Relaxed structures: P63/mmc Co(10-11) on Pmc21 AlGaN2(010) [wurtzite (10-10)]

4 cells of Co(10-11) on 3 of AlGaN2(010), with [1-210] along [001]; the film is strained by +3.9% and +3.1% in the plane and −3.9% along its normal. The learned potential PET-MAD placed the film on the substrate, for up to three pairs of terminations. DFT then relaxed up to 6 Å on each side of the interface, with the rest of the substrate held and the rest of the film rigid, and the same atoms of each slab alone.

The interface (Al24Co56Ga24N48), relaxed in r2SCAN+rVV10:
152
Lattice="0 5.0877 0 -9.4244 0 0 0 0 46.08" pbc="T T F"
N -6.283 1.965 6.688
N -3.141 1.965 6.688
N 0 1.965 6.688
Ga -6.283 0.17 6.901
Ga -3.142 0.17 6.901
Ga 0 0.17 6.901
Al -7.853 2.531 7.45
Al -4.711 2.531 7.45
Al -1.57 2.531 7.45
N -7.853 4.422 7.556
N -4.712 4.422 7.556
N -1.57 4.422 7.556
N -7.854 1.895 9.292
N -4.713 1.895 9.292
N -1.571 1.895 9.292
Al -7.854 0.012 9.376
Al -4.712 0.012 9.376
Al -1.571 0.012 9.376
Ga -6.283 2.53 10.219
Ga -3.142 2.53 10.219
Ga 0 2.53 10.219
N -6.283 4.499 10.201
N -3.142 4.499 10.201
N 0 4.499 10.201
Ga -6.283 0.002 12.059
Ga -3.141 0.002 12.059
Ga 0 0.002 12.059
N -6.283 1.963 12.088
N -3.141 1.963 12.088
N 0 1.963 12.088
Al -7.854 2.544 12.96
Al -4.712 2.544 12.96
Al -1.571 2.544 12.96
N -7.854 4.433 12.997
N -4.712 4.433 12.997
N -1.571 4.433 12.997
N -7.854 1.889 14.725
N -4.712 1.889 14.725
N -1.571 1.889 14.725
Al -7.854 0 14.762
Al -4.712 0 14.762
Al -1.571 0 14.762
N -6.283 4.507 15.634
N -3.141 4.507 15.634
N 0 4.507 15.634
Ga -6.283 2.546 15.664
Ga -3.141 2.546 15.664
Ga 0 2.546 15.664
Ga -6.283 0.002 17.494
Ga -3.141 0.002 17.494
Ga 0 0.002 17.494
N -6.283 1.963 17.523
N -3.141 1.963 17.523
N 0 1.963 17.523
Al -7.854 2.544 18.395
Al -4.712 2.544 18.395
Al -1.571 2.544 18.395
N -7.854 4.433 18.433
N -4.712 4.433 18.433
N -1.571 4.433 18.433
Al -7.854 0 20.198
Al -4.712 0 20.198
Al -1.571 0 20.198
N -7.854 1.889 20.16
N -4.712 1.889 20.16
N -1.571 1.889 20.16
Ga -6.283 2.546 21.099
Ga -3.141 2.546 21.099
Ga 0 2.546 21.099
N -6.283 4.507 21.07
N -3.141 4.507 21.07
N 0 4.507 21.07
Ga -0.001 0.003 22.933
N -6.284 1.961 22.943
N -3.134 1.958 22.943
N -0.012 1.96 22.94
Ga -6.277 5.087 22.945
Ga -3.146 5.087 22.936
Al -4.705 2.541 23.797
Al -1.571 2.547 23.821
Al -7.866 2.55 23.791
N -7.857 4.435 23.876
N -4.704 4.427 23.899
N -1.575 4.434 23.882
N -7.885 1.87 25.523
N -4.699 1.855 25.53
N -1.568 1.871 25.579
Al -7.868 5.076 25.671
Al -4.696 5.054 25.712
Al -1.568 5.079 25.657
Ga -6.294 2.469 26.425
Ga -3.154 2.457 26.541
Ga -9.404 2.531 26.559
N -6.291 4.512 26.565
N -3.125 4.491 26.641
N -0.009 4.486 26.551
Co -1.557 4.488 28.213
Co -6.285 0.816 28.312
Co -3.625 0.784 28.54
Co -1.441 1.885 28.45
Co -6.327 3.574 28.467
Co -8.632 4.639 28.477
Co -3.695 3.43 28.661
Co -8.283 2.069 28.774
Co -5.134 2.091 30.018
Co -0.424 0.726 30.148
Co -0.439 3.348 30.106
Co -5.093 4.685 30.126
Co -2.673 2.11 30.435
Co -7.328 0.737 30.465
Co -7.356 3.395 30.512
Co -2.647 4.666 30.457
Co -4.091 0.849 31.93
Co -8.797 2.067 31.917
Co -4.092 3.371 31.917
Co -8.807 4.619 31.952
Co -1.591 0.829 32.274
Co -6.301 2.087 32.263
Co -1.588 3.367 32.264
Co -6.289 4.635 32.308
Co -7.759 0.821 33.767
Co -3.046 2.093 33.767
Co -7.759 3.365 33.767
Co -3.046 4.637 33.767
Co -5.229 0.821 34.069
Co -0.516 2.093 34.069
Co -5.229 3.365 34.069
Co -0.516 4.637 34.069
Co -2.002 0.821 35.579
Co -6.714 2.093 35.579
Co -2.002 3.365 35.579
Co -6.714 4.637 35.579
Co -8.896 0.821 35.88
Co -4.184 2.093 35.88
Co -8.896 3.365 35.88
Co -4.184 4.637 35.88
Co -5.67 0.821 37.39
Co -0.958 2.093 37.39
Co -5.67 3.365 37.39
Co -0.958 4.637 37.39
Co -3.14 0.821 37.692
Co -7.852 2.093 37.692
Co -3.14 3.365 37.692
Co -7.852 4.637 37.692
Co -9.338 0.821 39.202
Co -4.625 2.093 39.202
Co -9.338 3.365 39.202
Co -4.625 4.637 39.202
Co -6.808 0.821 39.504
Co -2.095 2.093 39.504
Co -6.808 3.365 39.504
Co -2.095 4.637 39.504

The strained slab of P63/mmc Co(10-11) alone (Co56), relaxed in r2SCAN+rVV10:
56
Lattice="0 5.0877 0 -9.4244 0 0 0 0 25.6" pbc="T T F"
Co -6.207 0.856 7.24
Co -1.494 2.128 7.24
Co -6.207 3.4 7.24
Co -1.494 4.672 7.24
Co -3.763 0.856 7.505
Co -8.475 2.128 7.505
Co -3.763 3.4 7.505
Co -8.475 4.672 7.505
Co -0.438 0.856 9
Co -5.15 2.128 9
Co -0.438 3.4 9
Co -5.15 4.672 9
Co -7.363 0.856 9.305
Co -2.651 2.128 9.305
Co -7.363 3.4 9.305
Co -2.651 4.672 9.305
Co -4.102 0.856 10.813
Co -8.814 2.128 10.813
Co -4.102 3.4 10.813
Co -8.814 4.672 10.813
Co -1.628 0.856 11.155
Co -6.34 2.128 11.155
Co -1.628 3.4 11.155
Co -6.34 4.672 11.155
Co -7.791 0.856 12.649
Co -3.079 2.128 12.649
Co -7.791 3.4 12.649
Co -3.079 4.672 12.649
Co -5.261 0.856 12.951
Co -0.549 2.128 12.951
Co -5.261 3.4 12.951
Co -0.549 4.672 12.951
Co -2.034 0.856 14.461
Co -6.747 2.128 14.461
Co -2.034 3.4 14.461
Co -6.747 4.672 14.461
Co -8.929 0.856 14.763
Co -4.216 2.128 14.763
Co -8.929 3.4 14.763
Co -4.216 4.672 14.763
Co -5.702 0.856 16.272
Co -0.99 2.128 16.272
Co -5.702 3.4 16.272
Co -0.99 4.672 16.272
Co -3.172 0.856 16.574
Co -7.884 2.128 16.574
Co -3.172 3.4 16.574
Co -7.884 4.672 16.574
Co -9.37 0.856 18.084
Co -4.658 2.128 18.084
Co -9.37 3.4 18.084
Co -4.658 4.672 18.084
Co -6.84 0.856 18.386
Co -2.128 2.128 18.386
Co -6.84 3.4 18.386
Co -2.128 4.672 18.386
